Relaxed crystal structures

CuBi (Pmma), relaxed in r2SCAN+rVV10:
{"group": "Pmma", "cell": {"a": 5.12, "b": 4.217, "c": 8.024}, "sites": [["Cu", "2a", 0, 0, 0], ["Cu", "2f", 0.25, 0.5, 0.0784], ["Bi", "2e", 0.25, 0, 0.3115], ["Bi", "2f", 0.25, 0.5, 0.7459]]}

Ti2CuIn (I4/mmm), relaxed in r2SCAN+rVV10:
{"group": "I4/mmm", "cell": {"a": 4.296, "c": 14.265}, "sites": [["Ti", "4c", 0, 0.5, 0], ["Ti", "4e", 0, 0, 0.133], ["Cu", "4d", 0, 0.5, 0.25], ["In", "4e", 0, 0, 0.3601]]}

Ti2CuIn (P4/mmm), relaxed in r2SCAN+rVV10:
{"group": "P4/mmm", "cell": {"a": 2.879, "c": 7.987}, "sites": [["Cu", "1a", 0, 0, 0], ["In", "1b", 0, 0, 0.5], ["Ti", "2h", 0.5, 0.5, 0.2178]]}

TaCu (P4/nmm), relaxed in r2SCAN+rVV10:
{"group": "P4/nmm", "origin": 2, "cell": {"a": 2.788, "c": 7.554}, "sites": [["Ta", "2c", 0.25, 0.25, 0.1512], ["Cu", "2c", 0.25, 0.25, 0.5984]]}

Cu (Pm-3m), no spin, relaxed in r2SCAN+rVV10:
{"group": "Pm-3m", "cell": {"a": 7.095}, "sites": [["Cu", "1b", 0.5, 0.5, 0.5], ["Cu", "3c", 0, 0.5, 0.5], ["Cu", "3d", 0.5, 0, 0], ["Cu", "12i", 0, 0.2468, 0.2468], ["Cu", "12j", 0.5, 0.2491, 0.2491]]}

TaCu (P4/nmm), relaxed in r2SCAN+rVV10:
{"group": "P4/nmm", "origin": 2, "cell": {"a": 3.219, "c": 5.73}, "sites": [["Ta", "2c", 0.25, 0.25, 0.1435], ["Cu", "2c", 0.25, 0.25, 0.6067]]}

HfCu (P4/nmm), no spin, relaxed in r2SCAN+rVV10:
{"group": "P4/nmm", "origin": 2, "cell": {"a": 3.242, "c": 6.272}, "sites": [["Hf", "2c", 0.25, 0.25, 0.1582], ["Cu", "2c", 0.25, 0.25, 0.5972]]}

La4CoCu3 (Pmm2), relaxed in r2SCAN+rVV10:
{"group": "Pmm2", "cell": {"a": 4.593, "b": 8.076, "c": 10.242}, "sites": [["La", "1a", 0, 0, 0], ["La", "1b", 0, 0.5, 0.0089], ["La", "1c", 0.5, 0, 0.6949], ["La", "1d", 0.5, 0.5, 0.7011], ["La", "2g", 0, 0.2532, 0.5118], ["La", "2h", 0.5, 0.2428, 0.2385], ["Co", "1c", 0.5, 0, 0.4582], ["Co", "1d", 0.5, 0.5, 0.4257], ["Cu", "1a", 0, 0, 0.3128], ["Cu", "1b", 0, 0.5, 0.3058], ["Cu", "2g", 0, 0.2551, 0.7995], ["Cu", "2h", 0.5, 0.25, 0.918]]}

La4CoCu3 (Pm), relaxed in r2SCAN+rVV10:
{"group": "Pm", "cell": {"a": 7.52, "b": 4.567, "c": 5.535, "beta": 89.24}, "sites": [["La", "1a", 0.179, 0, 0.133], ["La", "1a", 0.6913, 0, 0.4417], ["La", "1b", 0.841, 0.5, 0.9271], ["La", "1b", 0.3245, 0.5, 0.6378], ["Co", "1a", 0.0442, 0, 0.6422], ["Cu", "1a", 0.5465, 0, 0.9435], ["Cu", "1b", 0.9754, 0.5, 0.4289], ["Cu", "1b", 0.478, 0.5, 0.1333]]}

ZrPtCu4 (F-43m), relaxed in r2SCAN+rVV10:
{"group": "F-43m", "cell": {"a": 6.827}, "sites": [["Zr", "4a", 0, 0, 0], ["Pt", "4c", 0.25, 0.25, 0.25], ["Cu", "16e", 0.6244, 0.6244, 0.6244]]}
